Relaxed point defects in ZnSiAg2Te4 (I-42m)

Each is one defect in a periodic cell, named by the atoms that it adds and removes. Nearby atoms may have rearranged, and its site needn't be the most stable one. Unless it was free, the lattice is the bulk crystal's, which may come from another functional.

One Te vacancy (Ag12Si6Te23Zn6, charge +2), relaxed in r2SCAN+rVV10:
47
Lattice="9.0729 3.0243 6.4356 3.0243 9.0729 -6.4356 -3.0243 9.0729 6.4356" pbc="T T T"
Ag 2.65 12.394 -2.734
Te 1.647 4.577 -1.481
Te 1.458 10.385 -1.489
Te 7.602 10.568 -1.529
Te 4.54 13.762 -1.463
Te 4.335 7.472 -1.419
Zn 0.018 6.141 0.035
Si 2.983 9.066 0.049
Zn 6.035 12.109 0.021
Si 2.995 15.172 -0.019
Te 1.583 13.661 1.439
Te 4.324 16.798 1.408
Te 7.57 7.549 1.476
Te 10.344 10.449 1.489
Te 4.526 10.459 1.479
Te 7.525 13.75 1.532
Te 4.542 4.38 1.588
Te 1.556 7.644 1.583
Ag 3.223 12.218 3.097
Ag 0.004 15.162 3.051
Ag 5.876 15.324 3.131
Ag 3.085 6.051 3.153
Ag 9.18 6.166 3.233
Ag 6.064 9.003 3.239
Ag 8.905 12.085 3.156
Ag 0.1 9.245 3.269
Ag 3.184 17.775 3.605
Te -1.422 7.56 4.841
Te 7.554 4.664 4.9
Te 4.596 7.472 4.948
Te 1.615 10.781 4.905
Te 7.511 16.704 4.873
Te 7.469 10.616 4.952
Te 4.632 13.595 4.955
Zn 8.6 20.708 6.02
Si 0.172 12.242 6.306
Zn 3.129 9.126 6.431
Zn 9.024 15.092 6.403
Si 5.955 18.055 6.368
Si 6.026 6.013 6.454
Si 6.073 12.102 6.461
Zn 2.995 15.047 6.474
Te 7.715 7.316 7.846
Te 4.73 10.565 7.973
Te 7.501 13.567 7.961
Ag 6.287 8.894 9.573
Ag 3.191 12.008 9.687

One Te vacancy (Ag12Si6Te23Zn6, charge +1, atomic moments summing to 0.6 μB), relaxed in r2SCAN+rVV10:
47
Lattice="9.0729 3.0243 6.4356 3.0243 9.0729 -6.4356 -3.0243 9.0729 6.4356" pbc="T T T"
Ag 2.647 12.402 -2.746
Te 1.678 4.53 -1.471
Te 1.465 10.393 -1.485
Te 7.634 10.6 -1.521
Te 4.54 13.78 -1.472
Te 4.348 7.492 -1.427
Zn 0.075 6.084 -0.032
Zn 6.032 12.117 0.015
Si 2.989 15.173 -0.011
Si 2.967 2.92 0.091
Si 3.001 9.067 0.051
Te 1.591 13.651 1.446
Te 4.327 16.799 1.411
Te 4.527 4.38 1.524
Te 7.587 7.572 1.474
Te 4.524 10.487 1.484
Te 10.401 10.48 1.497
Te 7.527 13.762 1.531
Te 1.561 7.633 1.557
Ag 3.113 6.031 3.124
Ag 3.176 12.185 3.144
Ag 0.001 15.113 3.08
Ag 5.898 15.355 3.143
Ag 9.181 6.181 3.242
Ag 6.059 9.013 3.237
Ag 8.911 12.087 3.151
Ag 0.123 9.233 3.264
Ag 3.205 17.81 3.614
Te -1.418 7.558 4.836
Te 7.536 4.661 4.88
Te 4.586 7.478 4.946
Te 1.568 10.791 4.927
Te 4.651 13.6 4.941
Te 7.524 16.728 4.892
Te 7.484 10.612 4.955
Zn 8.644 20.763 6.034
Si 6.028 6.018 6.441
Zn 3.077 9.169 6.37
Zn 9.027 15.091 6.415
Si 5.976 18.091 6.391
Si 6.079 12.104 6.45
Zn 2.997 15.043 6.477
Te 7.714 7.32 7.833
Te 4.723 10.56 7.947
Te 7.5 13.562 7.971
Ag 6.29 8.899 9.555
Ag 3.16 12.043 9.617

One Si vacancy (Ag12Si5Te24Zn6, charge -4), relaxed in r2SCAN+rVV10:
47
Lattice="9.0729 3.0243 6.4356 3.0243 9.0729 -6.4356 -3.0243 9.0729 6.4356" pbc="T T T"
Zn 2.999 9.078 -6.322
Ag 2.922 12.034 -3.125
Te 1.574 4.48 -1.481
Te 7.583 10.566 -1.484
Te 4.473 13.67 -1.476
Te 4.413 7.704 -1.38
Te 1.652 10.441 -1.388
Zn 5.975 6.137 -0.157
Zn 0.088 12.023 -0.189
Si 9.046 9.122 0.02
Si 3.007 15.098 -0.007
Zn 0.065 6.123 0.194
Zn 5.939 12.062 0.19
Te 1.638 7.689 1.382
Te 4.4 10.464 1.38
Te 4.5 16.58 1.446
Te 4.476 4.469 1.486
Te 7.619 7.633 1.493
Te 1.559 13.656 1.468
Te 7.641 13.679 1.48
Te 1.599 1.571 1.575
Te 10.509 10.506 1.596
Ag 2.863 6.07 3.125
Ag 6.015 9.242 3.128
Ag 3.157 12.06 3.134
Ag 0.047 8.916 3.16
Ag 6.042 15.107 3.22
Ag 9.108 12.218 3.316
Ag 0.166 15.147 3.306
Ag 3.013 17.991 3.293
Te 4.607 7.488 4.807
Te 1.442 10.652 4.86
Te 7.505 4.6 4.96
Te -1.498 7.535 4.973
Te 7.527 10.607 4.969
Te 4.586 13.542 4.964
Te 7.468 16.722 4.961
Zn 3.03 9.055 6.319
Si 6.015 6.087 6.417
Si 0.003 12.078 6.434
Si 6.091 12.095 6.416
Te 7.51 7.466 7.92
Te 4.601 10.62 7.891
Te 7.524 13.54 7.924
Ag 3.024 12.075 9.643
Ag 6.078 15.125 9.642
Ag 6.061 9.05 9.652

One Si vacancy (Ag12Si5Te24Zn6, charge -3, atomic moments summing to 0.7 μB), relaxed in r2SCAN+rVV10:
47
Lattice="9.0729 3.0243 6.4356 3.0243 9.0729 -6.4356 -3.0243 9.0729 6.4356" pbc="T T T"
Zn 3.007 9.066 -6.335
Ag 2.851 11.995 -3.148
Te 1.635 4.511 -1.506
Te 7.56 10.502 -1.506
Te 4.444 13.626 -1.518
Te 1.639 10.449 -1.313
Te 4.389 7.738 -1.236
Zn 6.005 6.121 -0.124
Si 9.055 9.117 0.036
Si 3.012 15.097 -0.022
Zn 0.089 6.115 0.106
Zn 5.953 12.029 0.119
Te 1.625 7.672 1.407
Te 4.404 10.483 1.415
Te 4.494 16.571 1.441
Te 4.495 4.457 1.5
Te 7.634 7.634 1.517
Te 1.558 13.669 1.461
Te 7.628 13.663 1.452
Te 1.59 1.564 1.574
Te 10.517 10.518 1.604
Ag 2.872 6.046 3.14
Ag 9.119 6.074 3.241
Ag 0.027 8.957 3.155
Ag 6.015 9.221 3.151
Ag 3.117 12.082 3.155
Ag 6.059 15.114 3.203
Ag 9.13 12.275 3.311
Ag 0.266 15.239 3.312
Ag 2.931 17.91 3.293
Te 4.599 7.478 4.814
Te 7.517 4.581 4.941
Te 7.541 10.64 4.932
Te 1.438 10.653 4.871
Te 4.594 13.553 4.944
Te 7.467 16.739 4.947
Te -1.487 7.526 4.952
Zn 3.032 9.068 6.333
Zn 9.109 15.077 6.268
Si 6.025 6.067 6.396
Si 0.009 12.08 6.448
Si 6.083 12.103 6.412
Te 7.52 7.477 7.885
Te 4.607 10.627 7.888
Te 7.507 13.55 7.922
Ag 6.068 9.049 9.631
Ag 3.01 12.044 9.668

One interstitial Te atom (Ag12Si6Te25Zn6, charge -2), loosely relaxed in r2SCAN+rVV10:
49
Lattice="9.0729 3.0243 6.4356 3.0243 9.0729 -6.4356 -3.0243 9.0729 6.4356" pbc="T T T"
Ag 2.616 7.093 -3.543
Ag 3.04 11.989 -3.176
Te 4.287 7.426 -1.559
Te 7.794 10.446 -1.549
Te 4.647 13.522 -1.528
Te 1.536 10.55 -1.358
Te 1.89 4.384 -1.111
Si 3.052 9.038 0.001
Zn 6.216 11.968 -0.03
Si 3.175 15.013 -0.037
Zn 0.117 5.88 0.107
Si 3.143 2.838 0.329
Te 6.877 7.759 0.729
Te 10.445 11.148 0.787
Te 1.315 14.038 1.442
Te 4.405 10.582 1.538
Te 4.517 16.52 1.517
Te 1.534 7.716 1.574
Te 7.688 13.614 1.559
Te 1.657 1.352 1.7
Te 4.665 4.302 1.725
Te 10.116 7.857 2.43
Ag 7.737 6.481 2.876
Ag -0.045 9.524 2.998
Ag 2.557 12.141 2.958
Ag 3.037 6.027 3.11
Ag 5.998 8.889 3.161
Ag 5.986 14.998 3.249
Ag 9.336 11.943 3.259
Ag 3.105 17.951 3.458
Te -1.091 7.451 4.713
Te 4.62 13.149 4.709
Te 7.69 10.345 4.819
Te 7.524 16.61 4.832
Te 7.839 4.862 4.938
Te 4.595 7.391 4.992
Te 1.485 10.596 5.062
Zn -2.499 9.044 6.234
Si 6.195 11.848 6.3
Zn 2.985 14.568 6.253
Si 6.126 5.977 6.476
Zn 3.086 8.983 6.497
Zn 8.966 15.175 6.542
Si 6.219 17.949 6.59
Te 7.136 13.677 7.819
Te 4.659 10.584 7.902
Te 7.512 7.441 8.031
Ag 6.087 9.124 9.73
Ag 3.38 12.122 9.907

One interstitial Te atom (Ag12Si6Te25Zn6, charge -1, atomic moments summing to 0.7 μB), loosely relaxed in r2SCAN+rVV10:
49
Lattice="9.0729 3.0243 6.4356 3.0243 9.0729 -6.4356 -3.0243 9.0729 6.4356" pbc="T T T"
Ag 2.685 7.028 -3.536
Ag 3.029 11.983 -3.169
Te 4.286 7.404 -1.501
Te 7.749 10.499 -1.53
Te 4.582 13.55 -1.491
Te 1.536 10.519 -1.374
Te 1.836 4.304 -1.185
Si 3.037 9.035 0.031
Zn 6.186 12.023 0.008
Si 3.13 15.048 -0.028
Zn 0.158 5.89 0.08
Te 6.919 7.677 0.699
Te 10.567 11.172 0.813
Te 4.43 10.559 1.528
Te 1.38 13.959 1.476
Te 4.501 16.511 1.531
Te 1.528 7.703 1.585
Te 7.696 13.626 1.573
Te 1.708 1.395 1.722
Te 4.649 4.33 1.712
Te 9.88 8.032 2.396
Ag 7.659 6.47 2.919
Ag -0.03 9.565 2.98
Ag 2.587 12.06 2.994
Ag 3.004 6.018 3.139
Ag 5.998 8.895 3.139
Ag 9.325 11.939 3.226
Ag 6 15.026 3.281
Ag 3.094 17.918 3.501
Te -1.086 7.468 4.7
Te 4.637 13.133 4.689
Te 7.681 10.371 4.83
Te 7.81 4.816 4.94
Te 7.534 16.647 4.856
Te 4.62 7.371 4.975
Te 1.494 10.559 5.074
Zn -2.426 9.125 6.214
Zn 2.972 14.518 6.198
Si 6.182 11.851 6.307
Si 6.135 5.982 6.497
Zn 3.097 8.951 6.482
Zn 8.987 15.148 6.523
Si 6.212 18.071 6.528
Si 0.146 11.933 6.739
Te 7.134 13.664 7.819
Te 4.664 10.561 7.896
Te 7.544 7.449 8.018
Ag 6.106 9.113 9.721
Ag 3.376 12.092 9.874

One interstitial Zn atom (Ag12Si6Te24Zn7, charge +1, atomic moments summing to 0.6 μB), relaxed in r2SCAN+rVV10:
49
Lattice="9.0729 3.0243 6.4356 3.0243 9.0729 -6.4356 -3.0243 9.0729 6.4356" pbc="T T T"
Ag 2.965 6.07 -3.209
Ag 3.103 12.033 -3.226
Te 4.415 7.689 -1.552
Te 1.577 4.451 -1.53
Te 1.573 10.55 -1.52
Te 7.584 10.645 -1.531
Te 4.43 13.671 -1.478
Zn 5.851 6.072 -0.062
Zn 0.035 5.986 -0.014
Si 3.002 9.103 -0.002
Si 9.053 9.266 -0.014
Zn 6.039 12.186 0.024
Si 3.025 15.151 0.02
Zn 0.185 12.132 0.071
Te 7.572 7.703 1.432
Te 1.625 1.549 1.461
Te 4.445 4.488 1.517
Te 1.526 7.659 1.475
Te 4.565 10.469 1.476
Te 10.54 10.615 1.507
Te 7.62 13.712 1.535
Te 4.477 16.562 1.525
Te 1.596 13.749 1.559
Ag 3.009 12.001 3.073
Ag 2.902 6.023 3.164
Ag 9.038 12.119 3.241
Ag 3.068 18.164 3.231
Ag 6.042 15.139 3.299
Ag 0.134 9.005 3.409
Ag 5.948 9.039 3.355
Te 7.514 4.648 4.895
Te 4.514 7.404 4.929
Te -1.507 7.482 4.941
Te 7.566 10.537 4.912
Te 1.55 10.689 4.975
Te 4.511 13.515 4.973
Te 7.543 16.789 5
Zn 9.072 3.091 6.397
Si 6.047 6.049 6.429
Zn 3.003 8.979 6.449
Si 0.018 12.103 6.417
Si 6.045 11.895 6.468
Zn 6.084 15.066 6.467
Te 7.566 7.427 7.919
Te 7.658 13.486 7.91
Te 4.5 10.511 7.964
Ag 6.17 9.078 9.532
Ag 6.099 15.111 9.546
Ag 3.071 12.14 9.624

Te in place of one Ag atom (Ag11Si6Te25Zn6, charge +1), loosely relaxed in r2SCAN+rVV10:
48
Lattice="9.0729 3.0243 6.4356 3.0243 9.0729 -6.4356 -3.0243 9.0729 6.4356" pbc="T T T"
Te 3.291 10.957 -3.678
Ag 2.906 6.275 -3.266
Ag 5.677 9.256 -3.3
Te 7.515 10.582 -1.574
Te 1.615 4.567 -1.545
Te 4.149 13.573 -1.475
Te 4.402 7.702 -1.448
Te 1.381 10.603 -1.255
Zn 5.934 12.162 -0.077
Zn 6.154 6.186 0.023
Si 8.987 9.2 -0.007
Zn 0.068 6.01 0.122
Si 2.938 9.129 0.112
Si 3.026 15.217 0.077
Zn -0.091 12.284 0.226
Te 1.985 1.379 0.717
Te 4.617 4.587 1.511
Te 7.62 7.752 1.549
Te 4.512 10.519 1.514
Te 10.383 10.718 1.479
Te 7.497 13.667 1.519
Te 1.65 7.542 1.63
Te 1.548 13.845 1.623
Te 4.435 16.705 1.624
Ag 3.201 12.278 3.103
Ag 9.108 6.139 3.179
Ag 5.948 9.041 3.34
Ag 0.087 9.061 3.277
Ag 6.056 15.222 3.262
Ag 2.942 5.777 3.398
Ag 8.928 12.18 3.376
Te 7.456 4.69 4.847
Te 1.68 10.725 4.784
Te -1.461 7.444 4.85
Te 4.497 7.419 4.985
Te 4.666 13.591 5.009
Te 7.461 16.778 5.035
Te 7.492 10.541 5.053
Si 0.335 12.347 6.209
Si 5.981 5.979 6.471
Zn 3.029 9.105 6.474
Si 6.09 12.095 6.506
Te 7.619 7.218 8.025
Te 4.705 10.542 7.988
Te 7.524 13.527 8.043
Ag 6.143 8.849 9.628
Ag 3.082 12.021 9.608
Zn 5.817 11.941 12.569

Ag in place of one Te atom (Ag13Si6Te23Zn6, charge +1), relaxed in r2SCAN+rVV10:
48
Lattice="9.0729 3.0243 6.4356 3.0243 9.0729 -6.4356 -3.0243 9.0729 6.4356" pbc="T T T"
Ag 2.894 12.214 -3.019
Te 1.706 4.579 -1.557
Te 1.539 10.461 -1.497
Te 7.665 10.643 -1.479
Te 4.538 13.752 -1.5
Te 4.408 7.537 -1.427
Zn 0.139 6.158 -0.118
Si 3.038 9.086 0.04
Si 9.049 9.066 -0.02
Zn 6.014 12.134 0.041
Si 2.996 15.133 -0.014
Si 2.845 2.904 0.093
Zn 5.993 5.956 0.058
Ag 0.516 2.308 0.628
Te 4.338 16.744 1.436
Te 4.462 4.329 1.53
Te 1.597 7.643 1.54
Te 7.611 7.601 1.467
Te 4.496 10.529 1.518
Te 10.458 10.544 1.532
Te 1.608 13.63 1.459
Te 7.533 13.775 1.547
Ag 3.124 6.032 3.139
Ag 0.077 15.173 3.058
Ag 6.075 9.042 3.206
Ag 0.064 9.153 3.228
Ag 3.048 12.101 3.241
Ag 8.968 12.144 3.186
Ag 5.879 15.298 3.191
Ag 9.135 6.15 3.256
Ag 3.226 17.902 3.585
Te -1.431 7.521 4.873
Te 4.579 7.523 4.923
Te 7.49 10.649 4.927
Te 4.599 13.566 4.945
Te 7.5 16.693 4.931
Te 7.53 4.632 4.953
Te 1.43 10.713 4.974
Zn 8.932 20.932 6.31
Si 5.98 6.053 6.431
Zn 3.014 9.145 6.39
Si 6.072 12.113 6.435
Zn 9.048 15.094 6.438
Te 7.666 7.425 7.816
Te 4.726 10.537 7.918
Te 7.492 13.558 7.968
Ag 6.19 8.921 9.634
Ag 3.166 12.01 9.578

Ag in place of one Te atom (Ag13Si6Te23Zn6, charge -1), relaxed in r2SCAN+rVV10:
48
Lattice="9.0729 3.0243 6.4356 3.0243 9.0729 -6.4356 -3.0243 9.0729 6.4356" pbc="T T T"
Ag 4.67 9.152 -3.936
Ag 3.253 6.544 -3.371
Ag 3.274 11.583 -3.044
Te 1.822 4.813 -1.736
Te 7.537 10.45 -1.672
Te 4.534 13.609 -1.532
Te 4.663 7.862 -1.413
Te 1.453 10.481 -1.359
Zn 0.154 6.053 -0.078
Si 8.953 9.06 -0.088
Si 2.863 3.131 -0.04
Zn 6.136 12.029 -0.041
Si 3.056 15.096 -0.044
Si 3.021 9.087 0.083
Zn 0.21 17.787 0.38
Ag 0.819 2.075 0.769
Te 4.581 4.361 1.498
Te 7.591 7.597 1.492
Te 10.272 10.533 1.464
Te 4.476 10.583 1.542
Te 1.545 13.742 1.5
Te 7.571 13.766 1.495
Te 4.184 16.783 1.53
Te 1.628 7.586 1.582
Ag 5.927 15.358 3.096
Ag 3.188 5.962 3.194
Ag 5.995 9.024 3.23
Ag 3.016 12.188 3.23
Ag 9.156 6.247 3.317
Ag 0.041 9.094 3.273
Ag 8.916 12.162 3.265
Te -1.465 7.428 4.895
Te 1.444 10.741 4.934
Te 4.666 13.598 4.918
Te 7.505 16.713 4.925
Te 7.716 4.608 5.047
Te 4.588 7.488 5.033
Te 7.471 10.596 4.992
Si 6.148 6.031 6.442
Zn 2.922 9.127 6.451
Si 6.045 12.096 6.464
Zn 3.03 15.051 6.483
Zn 8.981 15.148 6.532
Te 7.848 7.275 7.932
Te 4.669 10.553 7.961
Te 7.447 13.54 8.028
Ag 6.238 8.868 9.517
Ag 3.217 12.053 9.78

Ag in place of one Te atom (Ag13Si6Te23Zn6, charge -3), loosely relaxed in r2SCAN+rVV10:
48
Lattice="9.0729 3.0243 6.4356 3.0243 9.0729 -6.4356 -3.0243 9.0729 6.4356" pbc="T T T"
Ag 3.323 11.16 -3.862
Ag 5.428 9.649 -2.823
Te 4.355 13.023 -1.997
Te 1.632 4.407 -1.492
Te 1.504 10.488 -1.484
Te 7.686 10.497 -1.477
Te 4.379 7.553 -1.429
Zn 5.96 12.073 -0.203
Si 3.262 15.384 -0.205
Zn 0.054 5.883 0.081
Si 2.908 9.009 0.054
Si 9.046 9.03 0.074
Zn 0.104 12.181 0.06
Zn 11.767 12.472 0.691
Te 4.574 4.41 1.398
Te 4.523 10.441 1.432
Te 1.666 13.89 1.366
Te 7.584 7.537 1.55
Te 7.327 13.799 1.483
Te 1.532 7.525 1.623
Te 10.3 10.495 1.678
Te 4.245 17.201 1.669
Ag 3.305 12.398 2.931
Ag 6.002 15.644 3.146
Ag 2.973 5.732 3.235
Ag 8.781 12.226 3.241
Ag -0.022 15.071 3.17
Ag 9.03 5.953 3.338
Ag 5.936 8.961 3.304
Ag 0.06 9.122 3.361
Te 1.786 10.843 4.657
Te 4.784 13.699 4.87
Te 4.382 7.434 4.979
Te 7.484 10.536 5.007
Te 7.642 16.849 4.999
Te 7.379 4.553 5.077
Te -1.623 7.897 5.156
Zn 2.945 9.249 6.44
Si 0.128 11.877 6.371
Si 6.126 12.154 6.437
Zn 3.058 15.074 6.418
Si 5.929 6.074 6.471
Ag -0.89 9.916 7.352
Te 4.758 10.623 7.925
Te 7.566 13.593 7.962
Te 7.597 7.24 8.058
Ag 3.089 12.037 9.586
Ag 6.429 9.172 9.685

Ag in place of one Te atom (Ag13Si6Te23Zn6, charge -2, atomic moments summing to 0.6 μB), relaxed in r2SCAN+rVV10:
48
Lattice="9.0729 3.0243 6.4356 3.0243 9.0729 -6.4356 -3.0243 9.0729 6.4356" pbc="T T T"
Ag 3.303 11.255 -3.862
Ag 5.298 9.664 -2.792
Te 4.258 13.398 -1.77
Te 1.652 4.403 -1.5
Te 1.595 10.543 -1.502
Te 7.598 10.536 -1.544
Te 4.397 7.504 -1.413
Zn 5.951 12.153 -0.165
Si 3.11 15.291 -0.129
Zn 0.087 5.922 0.035
Si 2.955 9.011 0.039
Si 8.991 9.058 0.024
Zn 0.043 12.125 0.038
Zn 11.765 12.47 0.701
Te 4.534 4.391 1.444
Te 4.559 10.447 1.424
Te 1.628 13.798 1.407
Te 7.621 7.525 1.538
Te 7.391 13.804 1.502
Te 1.556 7.559 1.593
Te 10.293 10.488 1.645
Te 4.255 17.079 1.555
Ag 3.312 12.328 2.964
Ag 5.97 15.587 3.134
Ag 3 5.822 3.24
Ag -0.027 15.088 3.152
Ag 9.068 5.95 3.339
Ag 6.032 8.989 3.271
Ag 0.064 9.099 3.348
Ag 8.882 12.263 3.262
Te 1.759 10.818 4.669
Te 4.754 13.673 4.888
Te 4.485 7.459 4.954
Te 7.525 10.577 4.987
Te 7.587 16.831 4.984
Te 7.416 4.537 5.071
Te -1.58 7.807 5.131
Zn 2.985 9.211 6.383
Si 0.108 11.861 6.379
Si 6.112 12.126 6.429
Si 5.976 6.075 6.469
Zn 3.057 15.039 6.469
Ag -0.892 9.884 7.389
Te 4.736 10.598 7.919
Te 7.633 7.286 8.033
Te 7.554 13.549 7.961
Ag 3.098 12.034 9.587
Ag 6.342 9.12 9.683

Ag in place of one Zn atom (Ag13Si6Te24Zn5, charge -1), relaxed in r2SCAN+rVV10:
48
Lattice="9.0729 3.0243 6.4356 3.0243 9.0729 -6.4356 -3.0243 9.0729 6.4356" pbc="T T T"
Ag 3.026 12.095 -3.221
Te 1.556 4.484 -1.493
Te 4.464 7.629 -1.531
Te 1.55 10.528 -1.515
Te 7.633 10.505 -1.495
Te 4.513 13.626 -1.501
Si 3.055 15.11 -0.051
Ag 0.001 0.011 0.004
Si 3.022 3.067 0.043
Zn 6.029 6.067 -0.019
Si 3.025 9.078 -0.023
Si 9.06 9.061 0.044
Zn 6.078 12.076 -0.003
Te 1.65 1.634 1.545
Te 4.512 4.51 1.494
Te 1.589 7.623 1.479
Te 7.592 7.592 1.49
Te 10.476 10.448 1.549
Te 4.481 10.509 1.491
Te 1.604 13.668 1.474
Te 7.634 13.68 1.475
Te 4.481 16.553 1.492
Ag 6.033 3.033 3.234
Ag 3.029 6.038 3.215
Ag 0.032 9.046 3.227
Ag 6.059 9.063 3.224
Ag 3.017 12.078 3.211
Ag 9.055 12.082 3.201
Ag 0.005 15.07 3.213
Ag 6.073 15.118 3.217
Ag 3.059 18.14 3.213
Te 7.436 4.669 4.895
Te -1.401 7.431 4.885
Te 4.532 7.56 4.928
Te 7.481 10.663 4.95
Te 4.584 13.555 4.919
Te 1.424 10.677 4.956
Te 7.493 16.699 4.954
Si 6.016 6.08 6.378
Zn 2.984 9.105 6.448
Zn 9.056 9.077 6.439
Si 6.027 12.109 6.447
Zn 9.064 15.129 6.444
Te 7.492 7.479 7.91
Te 7.508 13.531 7.947
Te 4.591 10.652 7.951
Ag 6.058 9.034 9.634
Ag 6.05 15.132 9.641

Zn in place of one Te atom (Ag12Si6Te23Zn7, charge +2), loosely relaxed in r2SCAN+rVV10:
48
Lattice="9.0729 3.0243 6.4356 3.0243 9.0729 -6.4356 -3.0243 9.0729 6.4356" pbc="T T T"
Ag 5.476 9.354 -3.398
Ag 3.433 11.493 -3.397
Ag 3.01 6.14 -3.308
Te 7.466 10.508 -1.622
Te 4.373 13.659 -1.558
Te 1.654 4.571 -1.492
Te 4.434 7.591 -1.486
Te 1.606 10.529 -1.508
Si 2.972 9.046 0.045
Zn 6.004 12.121 -0.024
Si 2.981 15.181 -0.033
Zn 0.021 6.061 0.064
Zn 11.908 11.922 0.125
Zn 1.615 1.547 0.959
Te 7.633 7.592 1.487
Te 4.513 10.452 1.476
Te 10.283 10.498 1.548
Te 1.56 13.716 1.471
Te 7.514 13.734 1.519
Te 4.238 16.806 1.535
Te 4.575 4.493 1.567
Te 1.582 7.613 1.598
Ag 3.163 12.177 3.106
Ag 5.874 15.28 3.16
Ag 3.081 6.018 3.296
Ag 9.131 6.069 3.284
Ag 6.063 9.008 3.257
Ag 0.043 9.172 3.29
Ag 8.944 12.212 3.288
Te 1.609 10.733 4.918
Te 4.616 13.545 4.94
Te 7.496 16.716 4.882
Te 7.572 4.569 5.029
Te 4.632 7.485 5.031
Te -1.521 7.617 4.966
Te 7.509 10.598 4.978
Si 5.94 18.122 6.324
Si 0.175 12.229 6.37
Zn 3.072 15.12 6.432
Zn 9.045 15.154 6.426
Si 6.093 6.034 6.531
Zn 3.053 9.096 6.512
Si 6.077 12.074 6.472
Te 7.518 13.567 7.935
Te 7.792 7.255 8.042
Te 4.708 10.579 8.007
Ag 6.249 8.915 9.608
Ag 3.107 12.013 9.71

Zn in place of one Te atom (Ag12Si6Te23Zn7, charge -2), relaxed in r2SCAN+rVV10:
48
Lattice="9.0729 3.0243 6.4356 3.0243 9.0729 -6.4356 -3.0243 9.0729 6.4356" pbc="T T T"
Zn 3.042 9.181 -6.238
Ag 3.022 6.109 -3.265
Ag 3.372 11.421 -3.336
Ag 5.431 9.609 -3.097
Te 4.33 13.486 -1.629
Te 1.627 4.489 -1.544
Te 1.505 10.499 -1.455
Te 7.57 10.498 -1.528
Te 4.446 7.621 -1.446
Zn 6.018 12.129 -0.093
Si 3.069 15.266 -0.089
Zn 0.054 5.951 0.046
Si 2.969 9.039 0.048
Si 9.062 9.12 0.025
Zn -0.013 12.142 0.035
Zn 1.695 1.527 1.109
Te 4.604 4.515 1.422
Te 1.584 13.784 1.428
Te 7.643 7.626 1.531
Te 4.505 10.491 1.472
Te 10.447 10.588 1.533
Te 7.448 13.786 1.53
Te 1.571 7.572 1.586
Te 4.115 17.079 1.57
Ag 5.863 15.549 3.042
Ag 3.149 12.26 3.063
Ag 8.911 12.151 3.217
Ag 3.033 5.864 3.251
Ag 9.041 6.014 3.293
Ag 5.974 8.994 3.277
Ag 0.014 9.08 3.307
Te 1.598 10.772 4.781
Te -1.58 7.533 4.893
Te 4.714 13.638 4.862
Te 7.408 4.543 4.952
Te 4.479 7.472 5.019
Te 7.495 10.57 4.988
Te 7.505 16.749 4.95
Si 6.023 6.021 6.444
Si 0.086 12.074 6.413
Si 6.066 12.116 6.425
Zn 3.112 15.15 6.412
Zn 2.922 9.194 6.465
Te 4.691 10.59 7.939
Te 7.72 7.189 7.984
Te 7.503 13.543 7.961
Ag 6.241 8.878 9.537
Ag 3.017 12.013 9.593

Zn in place of one Te atom (Ag12Si6Te23Zn7, charge +1, atomic moments summing to 0.7 μB), loosely relaxed in r2SCAN+rVV10:
48
Lattice="9.0729 3.0243 6.4356 3.0243 9.0729 -6.4356 -3.0243 9.0729 6.4356" pbc="T T T"
Zn 2.868 9.028 -6.082
Ag 2.878 10.759 -3.988
Ag 5.115 9.036 -3.547
Ag 2.965 6.227 -3.318
Te 7.379 10.421 -1.643
Te 1.681 4.53 -1.541
Te 1.671 10.611 -1.486
Te 4.206 13.651 -1.524
Te 4.423 7.535 -1.375
Si 8.934 9.1 -0.075
Zn 5.946 12.153 -0.113
Zn 0.032 12.215 0.02
Si 3.045 15.296 0.006
Zn 0.095 5.984 0.095
Si 2.97 9.051 0.076
Zn 1.859 1.479 0.826
Te 4.53 10.485 1.471
Te 7.456 13.745 1.502
Te 1.601 13.831 1.509
Te 4.584 4.432 1.555
Te 1.617 7.568 1.624
Te 7.666 7.602 1.557
Te 10.203 10.564 1.583
Te 4.298 16.92 1.561
Ag 3.266 12.319 3.041
Ag 5.991 15.421 3.179
Ag 3.008 5.841 3.341
Ag 9.122 6.004 3.317
Ag 6.036 9.042 3.271
Ag 0.106 9.149 3.327
Ag 8.896 12.335 3.383
Te 1.759 10.781 4.792
Te 7.563 16.838 4.938
Te 7.513 4.529 5.026
Te 4.578 7.454 4.99
Te 7.545 10.579 5.022
Te 4.716 13.635 4.965
Te -1.514 7.73 5.057
Si 0.235 12.152 6.303
Si 6.052 6.027 6.502
Zn 3.113 9.178 6.452
Si 6.147 12.119 6.486
Zn 3.118 15.089 6.547
Te 4.752 10.63 8.011
Te 7.617 13.593 7.962
Te 7.734 7.202 8.059
Ag 6.343 9.036 9.627
Ag 3.053 11.957 9.764

Zn in place of one Te atom (Ag12Si6Te23Zn7, charge -1, atomic moments summing to 0.5 μB), relaxed in r2SCAN+rVV10:
48
Lattice="9.0729 3.0243 6.4356 3.0243 9.0729 -6.4356 -3.0243 9.0729 6.4356" pbc="T T T"
Zn 2.983 9.12 -6.23
Ag 3.028 6.141 -3.287
Ag 3.336 11.451 -3.323
Ag 5.374 9.535 -3.156
Te 1.625 4.519 -1.584
Te 7.514 10.519 -1.587
Te 4.321 13.614 -1.561
Te 4.448 7.594 -1.425
Te 1.519 10.509 -1.446
Zn 5.999 12.144 -0.08
Zn 0.058 5.96 0.041
Si 9.015 9.125 -0.024
Si 3 15.254 -0.046
Si 2.979 9.039 0.054
Zn 1.674 1.594 1.113
Te 4.557 4.457 1.436
Te 7.638 7.622 1.509
Te 4.516 10.495 1.475
Te 10.393 10.577 1.534
Te 1.578 13.758 1.46
Te 7.471 13.767 1.527
Te 4.154 16.959 1.542
Te 1.577 7.571 1.579
Ag 3.184 12.256 3.087
Ag 5.905 15.491 3.067
Ag 3.048 5.888 3.239
Ag 8.919 12.171 3.248
Ag 9.046 6.022 3.282
Ag 6.004 9 3.267
Ag 0.029 9.099 3.277
Te 1.623 10.75 4.774
Te -1.556 7.59 4.93
Te 4.717 13.64 4.89
Te 7.507 16.778 4.931
Te 7.453 4.541 4.974
Te 4.531 7.457 5.007
Te 7.504 10.572 4.991
Si 0.071 12.076 6.331
Zn 2.962 9.153 6.437
Si 6.076 12.108 6.428
Zn 3.091 15.106 6.449
Si 6.046 6.02 6.471
Zn 9.039 15.17 6.456
Te 4.694 10.584 7.936
Te 7.73 7.218 8.011
Te 7.504 13.553 7.959
Ag 6.246 8.93 9.557
Ag 3.045 12.015 9.601
